Relaxed crystal structures

GeC (F-43m), relaxed in HSEsol:
{"group": "F-43m", "cell": {"a": 4.535}, "sites": [["Ge", "4a", 0, 0, 0], ["C", "4c", 0.25, 0.25, 0.25]]}

GeSi8C9 (Imm2), relaxed in r2SCAN:
{"group": "Imm2", "cell": {"a": 3.097, "b": 27.879, "c": 4.379}, "sites": [["Ge", "2a", 0, 0, 0.0049], ["C", "2b", 0, 0.5, 0.7734], ["Si", "4d", 0, 0.4431, 0.0035], ["C", "4d", 0, 0.0581, 0.7475], ["Si", "4d", 0, 0.1123, 0.0016], ["C", "4d", 0, 0.3882, 0.7502], ["Si", "4d", 0, 0.3329, 0.0012], ["C", "4d", 0, 0.1674, 0.7505], ["Si", "4d", 0, 0.2225, 0.001], ["C", "4d", 0, 0.2777, 0.7505]]}

GeSi9C10 (Pmm2), relaxed in r2SCAN:
{"group": "Pmm2", "cell": {"a": 3.095, "b": 15.48, "c": 4.376}, "sites": [["Ge", "1a", 0, 0, 0.0048], ["C", "1c", 0.5, 0, 0.2734], ["Si", "2h", 0.5, 0.1024, 0.5034], ["C", "2g", 0, 0.1046, 0.7475], ["Si", "2g", 0, 0.2023, 0.0015], ["C", "2h", 0.5, 0.2015, 0.2502], ["Si", "2h", 0.5, 0.3011, 0.5012], ["C", "2g", 0, 0.3015, 0.7505], ["Si", "2g", 0, 0.4007, 0.0009], ["C", "2h", 0.5, 0.4005, 0.2504], ["Si", "1d", 0.5, 0.5, 0.501], ["C", "1b", 0, 0.5, 0.7505]]}

TaAlC2 (I-42d), relaxed in r2SCAN:
{"group": "I-42d", "cell": {"a": 4.729, "c": 9.452}, "sites": [["Al", "4a", 0, 0, 0], ["Ta", "4b", 0, 0, 0.5], ["C", "8d", 0.2495, 0.25, 0.125]]}

GeSi7C8 (P-4m2), relaxed in r2SCAN:
{"group": "P-4m2", "cell": {"a": 3.099, "c": 17.526}, "sites": [["Ge", "1a", 0, 0, 0], ["C", "2g", 0, 0.5, 0.0677], ["Si", "2f", 0.5, 0.5, 0.1287], ["C", "2g", 0, 0.5, 0.8095], ["Si", "2e", 0, 0, 0.2524], ["C", "2g", 0, 0.5, 0.3143], ["Si", "2f", 0.5, 0.5, 0.3762], ["C", "2g", 0, 0.5, 0.5619], ["Si", "1d", 0, 0, 0.5]]}

GeSi7C8 (C2), relaxed in r2SCAN:
{"group": "C2", "cell": {"a": 9.798, "b": 4.383, "c": 8.764, "beta": 116.56}, "sites": [["Ge", "2a", 0, 0, 0], ["Si", "2b", 0, -0.0015, 0.5], ["Si", "4c", -0.0002, 0.4993, 0.2522], ["Si", "4c", 0.251, 0.5005, 0.1269], ["Si", "4c", 0.251, -0.0019, 0.3769], ["C", "4c", 0.1292, 0.2603, 0.9353], ["C", "4c", 0.1286, 0.7409, 0.1946], ["C", "4c", 0.1243, 0.2472, 0.437], ["C", "4c", 0.1248, 0.7489, 0.6865]]}

GeSi7C8 (P-3m1), relaxed in r2SCAN:
{"group": "P-3m1", "cell": {"a": 3.098, "c": 40.736}, "sites": [["Ge", "2c", 0, 0, 0.0303], ["C", "2d", "1/3", "2/3", 0.0481], ["Si", "2d", "1/3", "2/3", 0.0941], ["C", "2d", "2/3", "1/3", 0.1093], ["Si", "2d", "2/3", "1/3", 0.1557], ["C", "2c", 0, 0, 0.171], ["Si", "2c", 0, 0, 0.2174], ["C", "2d", "1/3", "2/3", 0.2327], ["Si", "2d", "1/3", "2/3", 0.2791], ["C", "2c", 0, 0, 0.2946], ["Si", "2c", 0, 0, 0.3409], ["C", "2d", "2/3", "1/3", 0.3563], ["Si", "2d", "2/3", "1/3", 0.4026], ["C", "2d", "1/3", "2/3", 0.4179], ["Si", "2d", "1/3", "2/3", 0.4642], ["C", "2c", 0, 0, 0.48]]}
